Relaxed structures from a DFT study of F on O's site in amorphous InGaZnO4 of low density (5.24 g/cm³)

They can include metastable forms and reference structures, such as a clean host or a free molecule. Learned potentials proposed many of the starting structures, and made any amorphous part.

A periodic cell (FGa24In24O95Zn24, charge +1), relaxed in r2SCAN:
168
Lattice="13.4297 0 0 0 13.4297 0 0 0 13.4297" pbc="T T T"
In 11.418 0.266 0.039
Ga 2.777 1.018 0.095
O 4.197 2.238 0.21
O 8.893 9.75 0.207
O 5.425 10.162 0.248
O 7.008 1.839 0.344
O 12.462 2.407 0.83
O 11.397 7.885 0.794
O 9.938 1.576 0.98
Ga 9.604 11.239 1.133
O 1.888 2.655 1.246
O 1.815 13.397 1.229
O 3.083 5.102 1.333
O 8.536 6.495 1.434
In 9.55 8.237 1.602
O 5.049 12.858 1.645
O 8.113 3.857 1.71
Ga 4.772 10.954 1.699
In 13.239 8.085 1.798
O 12.349 13.117 1.789
Ga 6.797 2.65 2.036
Ga 3.563 3.334 1.974
In 0.395 1.218 2.113
O 3.085 10.641 2.21
O 8.543 12.256 2.197
In 11.062 2.834 2.373
O 10.672 10.395 2.371
Zn 9.274 0.525 2.487
O 1.713 7.686 2.515
Zn 2.712 12.503 2.606
O 5.205 3.107 2.786
Zn 8.844 5.195 2.897
O 6.172 10.734 2.887
Zn 12.355 11.482 2.864
O 7.513 1.278 3.041
O 0.029 9.832 3.025
In 6.614 12.8 3.045
O 10.747 4.71 3.054
In 2.303 5.885 3.268
Zn 2.068 9.444 3.3
O 12.107 7.273 3.446
O 0.381 4.877 3.549
O 8.745 8.504 3.483
O 12.68 2.235 3.683
O 2.905 3.853 3.736
O 1.684 1.487 3.865
O 10.117 1.483 3.952
Ga 12.097 5.519 4.013
Zn 9.661 10.2 3.996
Ga 1.109 3.241 4.218
Ga 6.595 9.789 4.357
O 6.201 8.023 4.497
O 2.999 12.519 4.453
O 7.999 5.537 4.608
O 12.138 12.605 4.551
Ga 11.745 0.956 4.741
Ga 7.936 7.354 4.702
Zn 4.64 3.242 4.778
In 12.679 8.687 4.829
Zn 8.188 1.32 4.931
O 3.361 6.464 4.944
O 2.929 9.323 5.135
O 8.106 10.651 5.129
O 6.679 13.172 5.092
Ga 2.634 0.691 5.245
Zn 4.455 8.067 5.328
O 11.007 9.814 5.397
O 6.709 2.566 5.54
O 4.225 1.517 5.616
Zn 3.639 11.132 5.553
O 5.481 10.501 5.71
O 11.879 5.516 5.854
O 0.345 10.18 5.873
O 1.026 3.641 6.006
O 0.585 7.513 6.031
In 7.519 4.296 6.244
O 8.635 7.914 6.295
In 12.19 11.464 6.293
Ga 6.838 11.671 6.255
Ga 5.823 1.036 6.429
O 11.839 1.421 6.54
O 4.755 4.363 6.497
Ga 1.636 9.024 6.463
Ga 3.59 5.783 6.627
O 8.628 0.738 6.698
O 1.582 0.754 6.742
In 0.354 5.522 6.747
In 9.449 9.815 6.891
O 9.396 3.741 6.981
Zn 10.01 1.959 7.221
O 4.576 7.329 7.231
In 0.223 2.28 7.33
Zn 10.975 4.668 7.376
O 3.073 11.626 7.428
O 10.406 11.642 7.398
O 5.853 12.786 7.418
O 7.156 5.641 7.794
O 2.18 5.699 7.815
O 7.823 10.956 7.799
In 8.882 6.879 8.064
O 13.067 12.014 8.073
O 5.756 1.808 8.19
Zn 4.948 3.512 8.19
O 12.738 4.086 8.167
O 2.104 8.914 8.208
In 8.907 12.819 8.22
Ga 5.971 6.956 8.322
Ga 4.65 11.738 8.307
In 1.525 12.757 8.266
Zn 12 0.061 8.481
O 10.118 8.578 8.463
Zn 1.393 7.239 8.848
O 10.355 0.847 8.944
O 5.263 10.098 8.85
O 0.165 1.156 9.074
O 13.047 6.67 9.129
O 7.384 8.015 9.051
O 10.22 5.711 9.18
In 3.748 8.808 9.467
In 7.218 10.054 9.637
Ga 5.893 0.722 9.665
In 11.355 7.679 9.738
O 4.577 12.773 9.845
O 7.531 13.264 9.76
O 4.615 4.147 9.885
O 5.126 7.082 9.989
In 12.707 4.837 10.133
Zn 3.649 5.734 10.341
O 1.742 12.614 10.374
O 2.469 7.319 10.46
Zn 10.615 1.7 10.609
O 8.776 11.045 10.759
Zn 0.517 0.599 10.883
O 11.118 3.582 10.853
Zn 6.94 7.268 10.948
Ga 9.83 5.057 11.081
Ga 3.344 12.111 11.108
O 3.558 10.214 11.192
O 5.745 1.558 11.293
O 11.441 8.951 11.404
Ga 8.317 12.791 11.38
O 11.415 6.202 11.473
O 6.452 9.127 11.511
O 8.406 6.229 11.552
O 12.248 1.033 11.725
O 9.295 0.888 11.845
In 4.944 3.398 11.837
O 0.211 4.259 11.898
Zn 10.165 10.271 11.899
F 1.718 1.734 12.113
O 3.264 4.811 12.062
Zn 2.008 7.667 12.296
Ga 4.698 9.245 12.316
Zn 12.33 2.96 12.435
O 9.004 3.81 12.38
Ga 12.012 7.601 12.552
O 7.093 12.345 12.648
O 3.709 13.076 12.608
O 5.856 4.966 12.949
O 3.819 7.774 12.932
Zn 7.201 10.404 12.946
In 5.643 0.36 13.137
Ga 8.693 2.147 13.104
O 0.349 7.625 13.13
O 10.418 11.91 13.052
In 1.739 4.116 13.209
In 7.836 5.226 13.428
Zn 4.283 5.978 13.424

A periodic cell (FGa24In24O95Zn24, charge +1), relaxed in HSE06:
168
Lattice="13.4297 0 0 0 13.4297 0 0 0 13.4297" pbc="T T T"
In 11.441 0.261 0.059
Ga 2.79 1.017 0.092
O 4.199 2.241 0.195
O 8.891 9.767 0.221
O 5.447 10.13 0.265
O 7.019 1.815 0.357
O 12.482 2.41 0.85
O 11.378 7.898 0.806
O 9.963 1.593 0.967
Ga 9.607 11.249 1.145
O 1.897 2.66 1.233
O 1.845 13.415 1.247
O 3.068 5.101 1.329
O 8.524 6.483 1.397
In 9.511 8.223 1.563
O 5.075 12.848 1.639
O 8.068 3.869 1.697
Ga 4.799 10.949 1.7
In 13.221 8.096 1.803
O 12.392 13.122 1.785
Ga 6.78 2.646 2.033
Ga 3.553 3.343 1.974
In 0.417 1.223 2.117
O 8.527 12.299 2.147
O 3.115 10.634 2.215
In 11.095 2.823 2.386
O 10.668 10.44 2.396
Zn 9.256 0.564 2.467
O 1.692 7.67 2.501
Zn 2.725 12.486 2.614
O 5.189 3.104 2.781
Zn 8.844 5.188 2.873
O 6.185 10.741 2.901
Zn 12.353 11.49 2.876
O 10.751 4.694 3.049
O 0.028 9.821 3.031
In 6.63 12.803 3.039
O 7.502 1.291 3.052
In 2.278 5.878 3.255
Zn 2.075 9.428 3.279
O 12.132 7.266 3.456
O 8.788 8.458 3.468
O 0.373 4.867 3.558
O 12.692 2.218 3.689
O 2.887 3.856 3.725
O 1.681 1.49 3.88
O 10.136 1.478 3.943
Ga 12.091 5.514 4.013
Zn 9.676 10.146 4.011
Ga 1.105 3.238 4.227
Ga 6.586 9.796 4.372
O 6.219 8.029 4.489
O 2.968 12.511 4.471
O 8.018 5.536 4.604
O 12.141 12.6 4.577
Ga 7.951 7.353 4.704
Ga 11.75 0.949 4.75
Zn 4.618 3.243 4.779
In 12.684 8.678 4.835
Zn 8.187 1.31 4.939
O 3.339 6.448 4.922
O 2.925 9.31 5.13
O 8.109 10.625 5.136
O 6.698 13.166 5.085
Ga 2.634 0.689 5.253
Zn 4.452 8.037 5.294
O 11.015 9.79 5.42
O 4.242 1.497 5.584
O 6.733 2.571 5.581
Zn 3.626 11.122 5.563
O 5.482 10.515 5.711
O 11.887 5.506 5.854
O 0.336 10.158 5.886
O 1.015 3.638 6.011
O 0.572 7.506 6.045
In 7.578 4.292 6.238
O 8.655 7.907 6.296
In 12.19 11.443 6.3
Ga 6.848 11.671 6.251
Ga 5.821 1.037 6.428
O 11.863 1.429 6.544
O 4.689 4.337 6.499
Ga 1.636 9.009 6.459
Ga 3.569 5.779 6.609
O 8.675 0.708 6.687
In 0.355 5.514 6.735
O 1.624 0.786 6.778
In 9.455 9.807 6.905
O 9.424 3.735 6.998
Zn 10.024 1.947 7.234
O 4.59 7.298 7.183
In 0.235 2.289 7.345
Zn 10.994 4.679 7.396
O 3.078 11.635 7.441
O 10.417 11.618 7.418
O 5.856 12.784 7.402
O 7.163 5.647 7.762
O 2.162 5.715 7.8
O 7.831 10.958 7.802
O 13.084 12.031 8.048
In 8.872 6.888 8.072
O 5.726 1.795 8.189
Zn 4.904 3.492 8.189
O 12.762 4.106 8.19
O 2.126 8.902 8.196
In 8.923 12.811 8.216
Ga 5.963 6.947 8.293
Ga 4.659 11.748 8.305
In 1.533 12.761 8.262
Zn 12.013 0.073 8.466
O 10.103 8.575 8.48
Zn 1.385 7.244 8.855
O 5.255 10.107 8.864
O 10.361 0.833 8.955
O 7.366 8.013 9.035
O 0.162 1.167 9.076
O 10.21 5.73 9.181
O 13.042 6.69 9.198
In 3.739 8.824 9.48
In 7.21 10.046 9.625
Ga 5.891 0.73 9.668
O 7.536 13.285 9.735
In 11.341 7.684 9.751
O 4.585 12.775 9.844
O 4.59 4.143 9.885
O 5.11 7.088 9.95
In 12.699 4.851 10.156
Zn 3.644 5.744 10.347
O 1.75 12.617 10.362
O 2.467 7.343 10.465
Zn 10.611 1.696 10.622
O 8.748 11.05 10.764
Zn 0.517 0.603 10.879
O 11.115 3.594 10.86
Zn 6.925 7.268 10.928
Ga 9.824 5.063 11.088
Ga 3.349 12.117 11.103
O 3.565 10.221 11.203
O 5.743 1.569 11.293
O 11.423 8.959 11.404
Ga 8.289 12.806 11.358
O 8.378 6.208 11.538
O 11.391 6.216 11.491
O 6.441 9.126 11.497
O 12.244 1.035 11.747
O 9.273 0.886 11.84
In 4.932 3.403 11.825
O 0.21 4.267 11.913
Zn 10.175 10.312 11.893
F 1.718 1.719 12.116
O 3.256 4.808 12.064
Zn 1.992 7.715 12.296
Ga 4.702 9.246 12.327
Zn 12.334 2.961 12.45
O 8.991 3.806 12.377
Ga 11.994 7.622 12.561
O 7.061 12.347 12.609
O 3.717 13.08 12.601
O 5.842 4.967 12.927
O 3.812 7.78 12.928
Zn 7.203 10.411 12.923
In 5.644 0.366 13.131
Ga 8.694 2.143 13.104
O 0.327 7.674 13.134
O 10.447 11.913 13.077
In 1.744 4.111 13.204
In 7.813 5.211 13.41
Zn 4.271 5.979 13.427

A periodic cell (FGa24In24O95Zn24, charge -1), relaxed in r2SCAN:
168
Lattice="13.4297 0 0 0 13.4297 0 0 0 13.4297" pbc="T T T"
In 1.474 4.71 0.025
In 7.853 5.215 -0.001
Zn 4.36 6.001 0.048
In 11.449 0.266 0.069
Ga 2.748 1.142 0.118
O 4.285 2.211 0.213
O 8.901 9.747 0.206
O 5.461 10.142 0.259
O 7.058 1.777 0.395
O 12.523 2.236 0.819
O 11.379 7.812 0.769
O 9.964 1.573 1.014
Ga 9.628 11.224 1.135
O 1.952 2.716 1.189
O 1.899 13.412 1.262
O 8.535 6.483 1.452
O 3.469 5.196 1.561
In 9.562 8.221 1.6
O 8.047 3.865 1.737
Ga 4.813 10.905 1.723
O 5.053 12.819 1.68
In 13.247 8.035 1.761
O 12.404 13.067 1.797
Ga 3.588 3.357 1.966
In 0.468 1.19 2.145
Ga 6.788 2.606 2.067
O 3.128 10.631 2.248
O 8.574 12.241 2.211
In 11.133 2.812 2.349
O 10.684 10.354 2.368
Zn 9.299 0.514 2.507
O 1.708 7.677 2.538
Zn 2.868 12.543 2.595
O 5.183 2.956 2.834
Zn 12.392 11.449 2.848
Zn 8.86 5.162 2.901
O 6.224 10.707 2.899
O 10.768 4.677 3.032
O 0.031 9.798 3.01
O 7.547 1.254 3.074
In 6.638 12.784 3.057
In 2.361 5.88 3.271
Zn 2.072 9.434 3.294
O 12.083 7.262 3.42
O 8.726 8.509 3.476
O 0.405 4.881 3.62
O 12.698 2.211 3.689
O 2.909 3.828 3.773
O 1.692 1.469 3.909
O 10.133 1.47 3.973
Ga 12.106 5.51 4.003
Zn 9.678 10.184 3.996
Ga 1.142 3.238 4.251
Ga 6.635 9.765 4.375
O 6.211 8.005 4.516
O 3.089 12.522 4.461
O 12.145 12.581 4.543
O 8.025 5.519 4.624
Ga 11.755 0.933 4.746
Ga 7.949 7.334 4.695
Zn 4.613 3.217 4.797
In 12.696 8.667 4.799
Zn 8.21 1.319 4.957
O 3.374 6.465 4.971
O 2.942 9.311 5.146
O 8.131 10.658 5.142
O 6.681 13.16 5.106
Ga 2.652 0.665 5.27
Zn 4.468 8.055 5.353
O 11.022 9.792 5.399
O 6.705 2.556 5.547
Zn 3.66 11.107 5.561
O 4.214 1.516 5.696
O 5.508 10.476 5.719
O 11.847 5.53 5.838
O 0.365 10.168 5.854
O 1.044 3.608 6.042
O 0.58 7.497 6.011
In 7.512 4.279 6.266
O 8.644 7.939 6.274
In 12.201 11.442 6.278
Ga 6.838 11.669 6.269
Ga 5.839 1.041 6.458
O 4.734 4.352 6.522
Ga 1.637 8.993 6.46
O 11.829 1.361 6.553
Ga 3.566 5.772 6.647
O 1.547 0.687 6.726
O 8.59 0.759 6.744
In 0.317 5.501 6.75
In 9.456 9.842 6.89
O 9.392 3.711 6.963
Zn 10.02 1.947 7.27
In 0.208 2.242 7.338
O 4.553 7.322 7.263
Zn 10.932 4.706 7.386
O 3.093 11.604 7.43
O 10.396 11.686 7.354
O 5.852 12.783 7.43
O 7.138 5.639 7.795
O 2.145 5.697 7.807
O 7.821 10.96 7.817
O 12.697 4.04 8.1
In 8.837 6.934 8.053
O 13.045 11.934 8.09
O 5.754 1.828 8.212
Zn 4.862 3.5 8.224
O 2.088 8.896 8.212
In 1.506 12.69 8.244
In 8.894 12.824 8.247
Ga 4.653 11.747 8.339
Ga 5.924 6.906 8.365
Zn 11.974 0 8.469
O 10.043 8.663 8.519
Zn 1.373 7.214 8.875
O 5.255 10.1 8.878
O 10.356 0.813 8.982
O 0.164 1.067 9.049
O 13.016 6.626 9.032
O 10.219 5.799 9.074
O 7.326 7.993 9.067
In 3.728 8.802 9.484
In 7.222 10.025 9.648
Ga 5.882 0.76 9.698
In 11.345 7.656 9.68
O 7.515 13.291 9.775
O 4.446 4.116 9.905
O 4.566 12.804 9.858
O 5.09 7.04 10.032
In 12.684 4.761 10.085
O 1.737 12.494 10.346
Zn 3.569 5.726 10.474
O 2.438 7.348 10.485
Zn 10.627 1.742 10.644
O 10.956 3.621 10.565
Zn 0.479 0.43 10.837
O 8.755 11.07 10.769
Zn 6.902 7.201 10.983
Ga 9.838 5.036 11.063
Ga 3.349 12.124 11.137
O 3.589 10.231 11.208
O 5.755 1.611 11.309
O 11.446 6.187 11.432
O 11.381 8.94 11.353
Ga 8.296 12.82 11.394
O 8.436 6.209 11.523
O 6.474 9.103 11.52
O 0.412 4.067 11.598
O 12.248 0.976 11.701
O 9.303 0.888 11.867
In 4.841 3.425 11.872
Zn 10.159 10.284 11.881
F 1.555 1.532 12.144
O 3.234 4.852 12.223
Ga 4.72 9.243 12.319
Zn 2.016 7.663 12.354
Zn 12.946 2.702 12.455
O 9.075 3.809 12.454
Ga 11.996 7.618 12.509
O 7.062 12.355 12.647
O 3.682 13.136 12.606
O 5.915 5.047 12.799
O 3.84 7.788 12.941
Zn 7.22 10.415 12.933
In 5.614 0.392 13.147
Ga 8.719 2.146 13.133
O 0.315 7.885 13.071
O 10.445 11.904 13.063

A periodic cell (FGa24In24O95Zn24, charge -1), relaxed in HSE06:
168
Lattice="13.4297 0 0 0 13.4297 0 0 0 13.4297" pbc="T T T"
In 11.484 0.26 0.092
Ga 2.763 1.148 0.137
Zn 4.337 5.999 0.058
O 4.303 2.207 0.182
O 8.902 9.765 0.217
O 5.488 10.111 0.275
O 7.075 1.752 0.412
O 12.553 2.229 0.843
O 11.364 7.832 0.774
O 9.996 1.586 1.006
Ga 9.634 11.233 1.146
O 1.985 2.69 1.206
O 1.928 13.411 1.282
O 8.531 6.467 1.409
O 3.562 5.21 1.624
In 9.528 8.206 1.558
O 7.978 3.885 1.738
Ga 4.848 10.901 1.724
O 5.079 12.808 1.682
In 13.241 8.045 1.755
O 12.45 13.07 1.798
Ga 3.58 3.374 1.978
Ga 6.763 2.594 2.071
In 0.505 1.189 2.157
O 8.561 12.281 2.161
O 3.169 10.617 2.258
In 11.171 2.797 2.36
O 10.682 10.399 2.391
Zn 9.287 0.547 2.493
O 1.694 7.666 2.522
Zn 2.893 12.522 2.606
O 5.157 2.91 2.837
Zn 8.861 5.155 2.876
O 6.244 10.713 2.914
Zn 12.393 11.453 2.86
O 10.775 4.659 3.017
O 0.032 9.787 3.012
O 7.543 1.263 3.086
In 6.657 12.787 3.054
In 2.352 5.872 3.241
Zn 2.082 9.419 3.274
O 12.112 7.255 3.417
O 8.776 8.458 3.458
O 0.404 4.872 3.626
O 12.71 2.194 3.694
O 2.892 3.829 3.777
O 1.681 1.466 3.941
O 10.154 1.461 3.965
Ga 12.108 5.505 3.989
Zn 9.692 10.126 4.01
Ga 1.141 3.237 4.261
Ga 6.619 9.778 4.397
O 6.229 8.014 4.508
O 3.047 12.507 4.482
O 8.044 5.522 4.618
O 12.154 12.575 4.569
Ga 7.962 7.335 4.693
Ga 11.766 0.925 4.753
Zn 4.586 3.211 4.799
In 12.703 8.656 4.796
Zn 8.209 1.31 4.966
O 3.341 6.452 4.95
O 2.939 9.296 5.144
O 6.703 13.154 5.101
O 8.136 10.632 5.15
Ga 2.65 0.658 5.285
Zn 4.462 8.017 5.315
O 11.033 9.767 5.42
O 6.728 2.56 5.586
Zn 3.645 11.095 5.577
O 4.23 1.49 5.67
O 5.509 10.494 5.727
O 11.858 5.524 5.821
O 0.358 10.145 5.861
O 1.03 3.603 6.048
O 0.561 7.493 6.024
In 7.564 4.278 6.256
O 8.66 7.94 6.269
In 12.205 11.418 6.282
Ga 6.848 11.673 6.269
Ga 5.837 1.043 6.46
O 4.67 4.326 6.527
Ga 1.636 8.973 6.456
O 11.853 1.366 6.557
Ga 3.542 5.765 6.627
O 8.634 0.733 6.735
In 0.317 5.49 6.728
O 1.595 0.724 6.776
In 9.461 9.84 6.899
O 9.418 3.705 6.962
O 4.564 7.29 7.212
Zn 10.035 1.939 7.28
In 0.217 2.252 7.354
Zn 10.941 4.731 7.384
O 3.098 11.614 7.449
O 10.41 11.666 7.369
O 5.855 12.783 7.419
O 7.143 5.649 7.755
O 2.122 5.712 7.787
O 7.828 10.965 7.822
O 12.71 4.06 8.105
In 8.824 6.951 8.051
O 13.065 11.948 8.064
O 5.728 1.819 8.212
Zn 4.817 3.48 8.226
O 2.11 8.882 8.2
In 1.514 12.697 8.248
In 8.91 12.819 8.242
Ga 5.914 6.901 8.333
Ga 4.663 11.756 8.341
Zn 11.985 0.009 8.448
O 10.021 8.675 8.535
Zn 1.366 7.214 8.88
O 5.246 10.107 8.892
O 10.362 0.798 8.99
O 10.226 5.835 9.035
O 0.152 1.077 9.053
O 13.007 6.649 9.106
O 7.307 7.99 9.05
In 3.718 8.816 9.501
In 7.214 10.014 9.637
Ga 5.885 0.769 9.701
In 11.322 7.661 9.683
O 7.523 13.308 9.751
O 4.417 4.112 9.908
O 4.578 12.806 9.86
O 5.072 7.045 9.989
In 12.643 4.77 10.085
O 1.748 12.507 10.339
O 10.904 3.638 10.53
Zn 3.563 5.736 10.494
O 2.434 7.371 10.49
Zn 10.621 1.741 10.652
Zn 0.484 0.447 10.836
O 8.72 11.068 10.786
Zn 6.875 7.193 10.964
Ga 9.822 5.034 11.102
Ga 3.356 12.135 11.137
O 3.599 10.24 11.218
O 5.762 1.629 11.302
O 11.357 8.943 11.345
Ga 8.267 12.835 11.376
O 8.398 6.175 11.506
O 11.405 6.198 11.451
O 6.462 9.098 11.506
O 0.38 4.049 11.558
O 12.244 0.979 11.723
O 9.28 0.889 11.862
In 4.818 3.431 11.862
Zn 10.168 10.32 11.879
F 1.554 1.518 12.166
O 3.222 4.852 12.234
Ga 4.721 9.246 12.332
Zn 1.996 7.704 12.357
Zn 12.974 2.694 12.481
O 9.078 3.809 12.49
Ga 11.977 7.64 12.512
O 7.029 12.363 12.613
O 3.69 13.14 12.606
O 5.897 5.057 12.763
O 3.829 7.797 12.935
Zn 7.224 10.424 12.903
In 5.613 0.409 13.135
Ga 8.725 2.136 13.14
O 0.286 7.96 13.067
O 10.478 11.908 13.087
In 1.414 4.778 13.425
In 7.813 5.193 13.422
